Relaxed structures: Im-3m K(110) on Fd-3m Si(110)

2 cells of K(110) on 2 of Si(110), with [001] along [001]; the film is strained by +2.4% and +2.4% in the plane and −1.7% along its normal. The learned potential PET-MAD placed the film on the substrate, for up to three pairs of terminations. DFT then relaxed up to 6 Å on each side of the interface, with the rest of the substrate held and the rest of the film rigid, and the same atoms of each slab alone.

The interface (H4K8Si48), relaxed in r2SCAN+rVV10:
60
Lattice="0 5.431 0 -7.6806 0 0 0 0 50.4" pbc="T T F"
H -7.673 2.223 7.25
H -3.832 2.223 7.25
H -5.749 4.58 7.25
H -1.909 4.58 7.25
Si -5.753 0.02 8.466
Si -1.913 0.02 8.466
Si -7.672 1.355 8.467
Si -3.832 1.355 8.467
Si -7.675 2.723 10.367
Si -3.835 2.723 10.367
Si -5.754 4.077 10.365
Si -1.914 4.077 10.365
Si -5.758 0.004 12.28
Si -1.918 0.004 12.28
Si -7.677 1.359 12.279
Si -3.836 1.359 12.279
Si -3.84 2.716 14.194
Si 0 2.716 14.194
Si -5.76 4.073 14.194
Si -1.92 4.073 14.194
Si -5.76 0 16.114
Si -1.92 0 16.114
Si -3.84 1.358 16.114
Si 0 1.358 16.114
Si -3.84 2.716 18.034
Si 0 2.716 18.034
Si -5.76 4.073 18.034
Si -1.92 4.073 18.034
Si -5.76 0 19.954
Si -1.92 0 19.954
Si -3.84 1.358 19.954
Si 0 1.358 19.954
Si -3.84 2.716 21.874
Si 0 2.716 21.874
Si -5.76 4.073 21.874
Si -1.92 4.073 21.874
Si -5.76 0 23.794
Si -1.92 0 23.794
Si -3.84 1.358 23.794
Si 0 1.358 23.794
Si -3.828 2.707 25.73
Si -0.013 2.707 25.73
Si -5.761 4.053 25.697
Si -1.92 4.095 25.738
Si -5.76 0.054 27.59
Si -3.815 1.379 27.683
Si -0.026 1.378 27.683
Si -1.921 5.399 27.708
Si -5.762 3.602 28.958
Si -3.782 2.697 29.684
Si -0.062 2.698 29.683
Si -1.922 4.173 29.708
K -5.766 0.417 31.107
K -1.923 1.42 31.968
K -5.816 2.4 35.515
K -1.98 4.922 35.917
K -2.147 2.296 39.537
K -5.988 5.011 39.537
K -5.987 2.294 43.218
K -2.146 5.01 43.218

The strained slab of Im-3m K(110) alone (K8), relaxed in r2SCAN+rVV10:
8
Lattice="0 5.431 0 -7.6806 0 0 0 0 24" pbc="T T F"
K -1.898 2.311 6.502
K -5.755 5.031 6.504
K -6.085 2.317 10.16
K -2.243 5.034 10.169
K -2.203 2.312 13.817
K -6.043 5.028 13.817
K -6.042 2.311 17.498
K -2.202 5.027 17.498
